Relaxed surfaces of Sn3NiCo2 (Cmmm)

Miller indices refer to the conventional cell with roughly a = 5.3 Å, b = 9.1 Å, c = 4.2 Å. A slab's termination, or an adsorbate's site, needn't be the most stable one. Unless it was free, the lattice is the bulk crystal's, which may come from another functional.

A (001) slab (8 Co, 4 Ni and 12 Sn atoms), relaxed in r2SCAN with the first 12 atoms held:
24
Lattice="5.2644 0 0 0 9.072 0 0 0 20.6971" pbc="T T F"
Sn 2.632 1.507 5.826
Sn 0 3.029 5.826
Sn 0 6.043 5.826
Sn 2.632 7.565 5.826
Sn 0 0 8.029
Ni 2.632 0 8.029
Co 1.316 2.268 8.029
Co 3.948 2.268 8.029
Ni 0 4.536 8.029
Sn 2.632 4.536 8.029
Co 1.316 6.804 8.029
Co 3.948 6.804 8.029
Sn 2.632 1.52 10.154
Sn 0 3.016 10.154
Sn 0 6.056 10.154
Sn 2.632 7.552 10.154
Ni 2.632 0 12.202
Ni 0 4.536 12.202
Co 1.316 2.268 12.251
Co 3.948 2.268 12.251
Co 1.316 6.804 12.251
Co 3.948 6.804 12.251
Sn 0 0 12.665
Sn 2.632 4.536 12.665

A (001) slab (8 Co, 4 Ni and 12 Sn atoms), relaxed in r2SCAN with the first 12 atoms held:
24
Lattice="5.2644 0 0 0 9.072 0 0 0 20.6971" pbc="T T F"
Sn 0 0 5.521
Sn 2.632 4.536 5.521
Co 1.316 2.268 5.93
Co 3.948 2.268 5.93
Co 1.316 6.804 5.93
Co 3.948 6.804 5.93
Ni 2.632 0 5.984
Ni 0 4.536 5.984
Sn 2.632 1.526 8.029
Sn 0 3.01 8.029
Sn 0 6.061 8.029
Sn 2.632 7.546 8.029
Ni 2.632 0 10.136
Ni 0 4.536 10.136
Sn 0 0 10.229
Co 1.316 2.268 10.154
Co 3.948 2.268 10.154
Sn 2.632 4.536 10.229
Co 1.316 6.804 10.154
Co 3.948 6.804 10.154
Sn 2.632 1.506 12.361
Sn 0 3.03 12.361
Sn 0 6.042 12.361
Sn 2.632 7.566 12.361

A (001) slab with H added as an adsorbate (8 Co, 1 H, 4 Ni and 12 Sn atoms), relaxed in r2SCAN with the first 12 atoms held:
25
Lattice="5.2644 0 0 0 9.072 0 0 0 20.6971" pbc="T T F"
Sn 2.632 1.507 5.826
Sn 0 3.029 5.826
Sn 0 6.043 5.826
Sn 2.632 7.565 5.826
Sn 0 0 8.029
Ni 2.632 0 8.029
Co 1.316 2.268 8.029
Co 3.948 2.268 8.029
Ni 0 4.536 8.029
Sn 2.632 4.536 8.029
Co 1.316 6.804 8.029
Co 3.948 6.804 8.029
Sn 2.632 1.518 10.148
Sn 0 6.057 10.137
Sn 0 3.024 10.158
Sn 2.632 7.541 10.169
Co 1.328 2.282 12.242
Co 3.937 2.282 12.242
Ni 2.632 9.06 12.198
Ni 0 4.545 12.255
Co 1.307 6.815 12.29
Co 3.957 6.815 12.29
Sn 0 0.043 12.648
Sn 2.632 4.533 12.662
H 0 5.992 13.08
